Relaxed structures: Fm-3m Al(111) on Pnma K2SO4(001)

12 cells of Al(111) on 2 of K2SO4(001), with [10-1] along [010]; the film is strained by +0.9% and +0.9% in the plane and −0.5% along its normal. The learned potential PET-MAD placed the film on the substrate, for up to three pairs of terminations. DFT then relaxed up to 6 Å on each side of the interface, with the rest of the substrate held and the rest of the film rigid, and the same atoms of each slab alone.

The interface (Al72K32O64S16), relaxed in r2SCAN+rVV10:
184
Lattice="5.6761 0 0 0 14.7506 0 0 0 46.08" pbc="T T F"
K 1.416 7.102 6.527
K 1.416 14.478 6.527
O 3.039 5.116 6.959
O 5.466 5.112 6.961
O 3.039 12.491 6.959
O 5.466 12.487 6.961
O 4.255 7.163 7.468
O 4.255 14.538 7.468
K 4.254 2.576 7.601
S 4.253 5.678 7.59
K 4.254 9.951 7.601
S 4.253 13.053 7.59
O 1.417 2.078 7.759
O 1.417 9.453 7.759
O 4.251 5.277 9.03
O 4.251 12.652 9.03
S 1.418 1.684 9.19
S 1.418 9.059 9.19
O 1.42 0.212 9.327
K 1.415 4.898 9.315
O 1.42 7.587 9.327
K 1.415 12.273 9.315
O 0.209 2.248 9.85
O 2.625 2.251 9.849
O 0.209 9.623 9.85
O 2.625 9.626 9.849
K 4.256 0.11 10.435
K 4.256 7.486 10.435
K 4.256 3.792 11.398
K 4.256 11.167 11.398
O 0.211 5.925 11.929
O 2.627 5.925 11.929
O 0.211 13.301 11.929
O 2.627 13.301 11.929
K 1.419 1.252 12.511
K 1.419 8.627 12.511
O 1.419 3.933 12.574
S 1.419 5.407 12.611
O 1.419 11.309 12.574
S 1.419 12.782 12.611
O 4.257 1.478 12.8
O 4.257 8.854 12.8
O 1.419 5.897 14.013
O 1.419 13.272 14.013
S 4.257 1.969 14.201
O 4.257 3.442 14.239
S 4.257 9.344 14.201
O 4.257 10.817 14.239
K 4.257 6.123 14.301
K 4.257 13.498 14.301
O 3.049 1.45 14.883
O 5.465 1.45 14.883
O 3.049 8.825 14.883
O 5.465 8.825 14.883
K 1.419 3.598 15.408
K 1.419 10.973 15.408
K 1.419 7.286 16.365
K 1.419 14.661 16.365
O 3.049 5.138 16.89
O 5.465 5.138 16.89
O 3.049 12.513 16.89
O 5.465 12.513 16.89
K 4.257 2.436 17.472
O 4.257 7.13 17.535
K 4.257 9.811 17.472
O 4.257 14.505 17.535
S 4.257 5.656 17.572
S 4.257 13.032 17.572
O 1.419 2.209 17.761
O 1.419 9.585 17.761
O 4.257 5.166 18.973
O 4.257 12.541 18.973
O 1.419 0.246 19.2
S 1.419 1.719 19.162
O 1.419 7.621 19.2
S 1.419 9.094 19.162
K 1.419 4.94 19.262
K 1.419 12.315 19.262
O 0.211 2.238 19.844
O 2.627 2.238 19.844
O 0.211 9.613 19.844
O 2.627 9.613 19.844
K 4.232 0.086 20.355
K 4.282 7.461 20.355
K 4.232 3.764 21.422
K 4.282 11.139 21.422
O 0.218 5.931 21.772
O 2.644 5.974 21.811
O 0.195 13.349 21.811
O 2.62 13.306 21.772
K 1.358 1.209 22.353
O 1.457 3.95 22.406
K 1.481 8.585 22.354
O 1.382 11.325 22.406
S 1.427 5.433 22.477
S 1.412 12.808 22.477
O 3.88 1.486 23.101
O 4.636 8.862 23.101
O 1.401 5.906 23.878
O 1.438 13.282 23.878
O 4.356 3.532 24.312
O 4.16 10.907 24.313
S 4.385 2.059 24.375
K 4.285 6.262 24.429
S 4.131 9.435 24.376
K 4.231 13.637 24.429
O 0.051 1.535 24.638
O 2.789 8.91 24.639
K 1.538 3.615 25.118
K 1.302 10.991 25.118
O 3.45 1.59 25.479
O 5.066 8.965 25.479
Al 3.559 1.55 27.463
Al 4.958 8.925 27.463
Al 0.703 6.448 28.038
Al 2.139 13.823 28.038
Al 0.72 1.541 28.069
Al 4.974 3.983 28.091
Al 3.563 6.481 28.076
Al 2.122 8.916 28.069
Al 3.544 11.358 28.091
Al 4.955 13.856 28.076
Al 2.177 3.998 28.227
Al 0.665 11.374 28.227
Al 2.155 0.745 30.358
Al 4.959 0.741 30.367
Al 0.71 3.167 30.401
Al 3.574 3.16 30.405
Al 2.131 5.676 30.41
Al 4.971 5.655 30.372
Al 0.687 8.12 30.358
Al 3.56 8.116 30.367
Al 2.133 10.542 30.401
Al 4.944 10.536 30.405
Al 3.548 13.03 30.372
Al 0.711 13.052 30.41
Al 2.131 2.381 32.694
Al 4.969 2.381 32.694
Al 0.712 4.84 32.694
Al 3.55 4.84 32.694
Al 2.131 7.298 32.694
Al 4.969 7.298 32.694
Al 0.712 9.756 32.694
Al 3.55 9.756 32.694
Al 2.131 12.215 32.694
Al 4.969 12.215 32.694
Al 0.712 14.673 32.694
Al 3.55 14.673 32.694
Al 0.712 1.562 34.978
Al 3.55 1.562 34.978
Al 2.131 4.02 34.978
Al 4.969 4.02 34.978
Al 0.712 6.479 34.978
Al 3.55 6.479 34.978
Al 2.131 8.937 34.978
Al 4.969 8.937 34.978
Al 0.712 11.395 34.978
Al 3.55 11.395 34.978
Al 2.131 13.854 34.978
Al 4.969 13.854 34.978
Al 2.132 0.738 37.258
Al 4.97 0.738 37.258
Al 0.713 3.197 37.258
Al 3.551 3.197 37.258
Al 2.132 5.655 37.258
Al 4.97 5.655 37.258
Al 0.713 8.114 37.258
Al 3.551 8.114 37.258
Al 2.132 10.572 37.258
Al 4.97 10.572 37.258
Al 0.713 13.03 37.258
Al 3.551 13.03 37.258
Al 2.129 2.373 39.564
Al 4.967 2.373 39.564
Al 0.71 4.831 39.564
Al 3.548 4.831 39.564
Al 2.129 7.289 39.564
Al 4.967 7.289 39.564
Al 0.71 9.748 39.564
Al 3.548 9.748 39.564
Al 2.129 12.206 39.564
Al 4.967 12.206 39.564
Al 0.71 14.665 39.564
Al 3.548 14.665 39.564

The strained slab of Fm-3m Al(111) alone (Al72), relaxed in r2SCAN+rVV10:
72
Lattice="5.6761 0 0 0 14.7506 0 0 0 25.6" pbc="T T F"
Al 0.713 1.504 7.03
Al 3.551 1.504 7.03
Al 2.132 3.962 7.03
Al 4.97 3.962 7.03
Al 0.713 6.42 7.03
Al 3.551 6.42 7.03
Al 2.132 8.879 7.03
Al 4.97 8.879 7.03
Al 0.713 11.337 7.03
Al 3.551 11.337 7.03
Al 2.132 13.796 7.03
Al 4.97 13.796 7.03
Al 2.131 0.687 9.353
Al 4.969 0.687 9.353
Al 0.712 3.145 9.353
Al 3.55 3.145 9.353
Al 2.131 5.604 9.353
Al 4.969 5.604 9.353
Al 0.712 8.062 9.353
Al 3.55 8.062 9.353
Al 2.131 10.521 9.353
Al 4.969 10.521 9.353
Al 0.712 12.979 9.353
Al 3.55 12.979 9.353
Al 2.131 2.331 11.658
Al 4.969 2.331 11.658
Al 0.712 4.789 11.658
Al 3.55 4.789 11.658
Al 2.131 7.247 11.658
Al 4.969 7.247 11.658
Al 0.712 9.706 11.658
Al 3.55 9.706 11.658
Al 2.131 12.164 11.658
Al 4.969 12.164 11.658
Al 0.712 14.623 11.658
Al 3.55 14.623 11.658
Al 0.712 1.511 13.942
Al 3.55 1.511 13.942
Al 2.131 3.97 13.942
Al 4.969 3.97 13.942
Al 0.712 6.428 13.942
Al 3.55 6.428 13.942
Al 2.131 8.887 13.942
Al 4.969 8.887 13.942
Al 0.712 11.345 13.942
Al 3.55 11.345 13.942
Al 2.131 13.803 13.942
Al 4.969 13.803 13.942
Al 2.132 0.688 16.223
Al 4.97 0.688 16.223
Al 0.713 3.146 16.223
Al 3.551 3.146 16.223
Al 2.132 5.605 16.223
Al 4.97 5.605 16.223
Al 0.713 8.063 16.223
Al 3.551 8.063 16.223
Al 2.132 10.522 16.223
Al 4.97 10.522 16.223
Al 0.713 12.98 16.223
Al 3.551 12.98 16.223
Al 2.129 2.322 18.528
Al 4.967 2.322 18.528
Al 0.71 4.781 18.528
Al 3.548 4.781 18.528
Al 2.129 7.239 18.528
Al 4.967 7.239 18.528
Al 0.71 9.697 18.528
Al 3.548 9.697 18.528
Al 2.129 12.156 18.528
Al 4.967 12.156 18.528
Al 0.71 14.614 18.528
Al 3.548 14.614 18.528
